Relaxed point defects in HgBe7Te8 (F-43m)

Each is one defect in a periodic cell, named by the atoms that it adds and removes. Nearby atoms may have rearranged, and its site needn't be the most stable one. Unless it was free, the lattice is the bulk crystal's, which may come from another functional.

One interstitial H atom (Be28HHg4Te32, charge +1), loosely relaxed in r2SCAN+rVV10:
65
Lattice="0 11.5239 0 -11.5239 0 0 0 0 11.5239" pbc="T T T"
Be -8.635 2.916 0.007
Be -0.04 5.741 0.007
Be -5.809 11.513 0.005
Be -2.91 8.644 0.112
Hg -11.08 0.466 0.43
Te -7.251 1.416 1.445
Te -10.134 4.301 1.446
Te -4.268 4.203 1.548
Te -1.479 7.168 1.465
Te -7.345 7.284 1.55
Te -4.384 10.075 1.465
Te -1.676 1.555 1.592
Te -9.99 9.871 1.594
Be -5.83 2.881 2.872
Be -0.075 2.885 2.919
Be -8.67 5.723 2.871
Be -2.939 5.732 2.902
Be -5.815 8.611 2.902
Be -0.084 8.609 2.916
Be -8.668 11.477 2.919
Be -2.939 11.465 2.917
Te -4.215 1.594 4.171
Te -9.954 7.338 4.173
Te -7.329 9.958 4.246
Te -10.131 1.421 4.321
Te -1.588 4.225 4.251
Te -7.248 4.306 4.331
Te -4.368 7.18 4.327
Te -1.486 10.061 4.346
Hg -5.757 0.065 5.717
Hg -11.489 5.802 5.72
Be -8.692 2.86 5.762
Be -2.923 2.892 5.782
Be -5.806 5.744 5.767
Be -8.658 8.628 5.783
Be -2.935 8.614 5.767
Be -0.043 11.51 5.763
Te -1.489 1.427 7.194
Te -4.37 4.317 7.214
Te -7.236 7.179 7.213
Te -10.125 10.062 7.192
Te -7.357 1.539 7.316
Te -10.016 4.196 7.313
Te -1.584 7.285 7.304
Te -4.276 9.961 7.296
Be -2.98 0.016 8.592
Be -5.809 2.874 8.648
Be -0.083 2.894 8.621
Be -8.679 5.74 8.646
Be -2.905 5.735 8.637
Be -5.818 8.642 8.637
Be -0.002 8.582 8.603
Be -8.655 11.465 8.618
Te -9.926 1.62 9.864
Te -4.159 7.39 9.933
Te -1.626 9.932 9.91
Te -7.311 4.24 9.985
Te -4.373 1.425 10.08
Te -1.482 4.311 10.092
Te -10.124 7.174 10.082
Te -7.24 10.067 10.093
H -0.519 11.113 10.434
Be -2.951 2.883 11.503
Hg -5.709 5.843 11.48
Be -8.666 8.596 11.502

One interstitial H atom (Be28HHg4Te32, charge -1), loosely relaxed in r2SCAN+rVV10:
65
Lattice="0 11.5239 0 -11.5239 0 0 0 0 11.5239" pbc="T T T"
Be -0.012 5.769 0.037
Be -8.643 8.622 0.049
Be -2.846 8.677 0.047
Be -5.751 11.519 0.041
Be -2.907 2.871 0.055
Te -7.278 1.399 1.412
Te -10.136 4.252 1.411
Te -1.439 7.205 1.486
Te -4.309 10.092 1.488
Te -1.546 1.535 1.579
Te -4.23 4.235 1.582
H -7.235 4.328 1.636
Te -7.261 7.305 1.558
Te -9.983 9.973 1.575
Be -6.399 3.474 2.402
Be -8.088 5.178 2.432
Be -0.021 2.873 2.921
Be -2.883 5.755 2.933
Be -5.761 8.648 2.925
Be -8.652 11.504 2.921
Be -2.852 0 2.967
Be -11.511 8.651 2.957
Te -4.104 1.679 4.112
Te -9.828 7.396 4.106
Te -1.512 4.242 4.268
Te -7.276 10.013 4.264
Te -10.09 1.433 4.363
Te -4.316 7.207 4.367
Te -1.425 10.079 4.373
Te -7.211 4.304 4.54
Hg -5.622 0.172 5.641
Hg -11.354 5.904 5.646
Be -2.848 2.851 5.775
Be -5.73 5.783 5.843
Be -2.87 8.647 5.812
Be -8.653 8.662 5.769
Be -11.521 11.515 5.81
Be -8.683 2.842 5.859
Te -1.436 1.436 7.239
Te -4.297 4.309 7.242
Te -7.202 7.218 7.244
Te -10.076 10.074 7.234
Te -7.288 1.516 7.346
Te -10.009 4.234 7.349
Te -1.503 7.298 7.311
Te -4.221 10.017 7.307
Be -2.834 5.75 8.635
Be -5.766 8.687 8.635
Be -8.614 11.48 8.647
Be -5.772 2.883 8.683
Be -0.039 2.901 8.653
Be -8.636 5.748 8.683
Be 0 8.64 8.677
Be -2.88 11.517 8.676
Te -9.942 1.574 9.873
Te -4.085 7.433 9.87
Te -7.288 4.232 10.026
Te -1.519 10.001 10.013
Te -4.321 1.437 10.121
Te -1.454 4.324 10.134
Te -10.081 7.2 10.121
Te -7.194 10.073 10.132
Hg -5.584 5.909 11.411
Hg -11.432 0.089 11.511
Be -8.693 2.835 11.487

One interstitial H atom (Be28HHg4Te32, atomic moments summing to 0.7 μB), loosely relaxed in r2SCAN+rVV10:
65
Lattice="0 11.5239 0 -11.5239 0 0 0 0 11.5239" pbc="T T T"
Be -2.909 2.877 0.038
Be -0.01 5.768 0.033
Be -8.641 8.615 0.036
Be -2.85 8.673 0.041
Be -5.752 11.513 0.032
Te -7.276 1.386 1.408
Te -10.136 4.247 1.408
Te -1.444 7.202 1.477
Te -4.319 10.08 1.478
Te -1.54 1.544 1.571
Te -4.231 4.213 1.626
H -7.222 4.309 1.634
Te -7.296 7.296 1.617
Te -9.975 9.978 1.574
Be -6.404 3.447 2.416
Be -8.082 5.133 2.421
Be -0.012 2.876 2.924
Be -2.875 5.764 2.94
Be -5.754 8.648 2.94
Be -0.004 8.663 2.908
Be -8.648 11.511 2.925
Be -2.853 11.516 2.908
Te -4.092 1.667 4.12
Te -9.849 7.422 4.118
Te -1.495 4.26 4.273
Te -7.261 10.027 4.27
Te -10.089 1.434 4.36
Te -4.313 7.206 4.37
Te -1.424 10.093 4.36
Te -7.217 4.305 4.551
Hg -5.618 0.177 5.668
Hg -11.342 5.903 5.67
Be -11.519 0 5.802
Be -2.84 2.885 5.775
Be -5.729 5.79 5.845
Be -8.633 8.678 5.773
Be -2.867 8.652 5.782
Be -8.686 2.836 5.851
Te -1.442 1.439 7.23
Te -4.297 4.318 7.24
Te -7.202 7.222 7.24
Te -10.08 10.078 7.229
Te -1.508 7.307 7.309
Te -4.212 10.013 7.309
Te -7.292 1.519 7.361
Te -10.001 4.229 7.364
Be -0.052 2.902 8.65
Be -2.841 5.751 8.637
Be -5.769 8.679 8.637
Be -8.619 11.47 8.649
Be -2.878 0.003 8.671
Be -5.763 2.889 8.681
Be -8.631 5.758 8.683
Be -11.517 8.642 8.67
Te -9.945 1.577 9.866
Te -4.099 7.421 9.885
Te -7.287 4.232 10.035
Te -1.521 9.999 10.01
Te -4.324 1.439 10.12
Te -1.457 4.328 10.132
Te -10.082 7.197 10.12
Te -7.191 10.065 10.13
Hg -5.608 5.903 11.439
Hg -11.434 0.084 11.503
Be -8.694 2.827 11.484
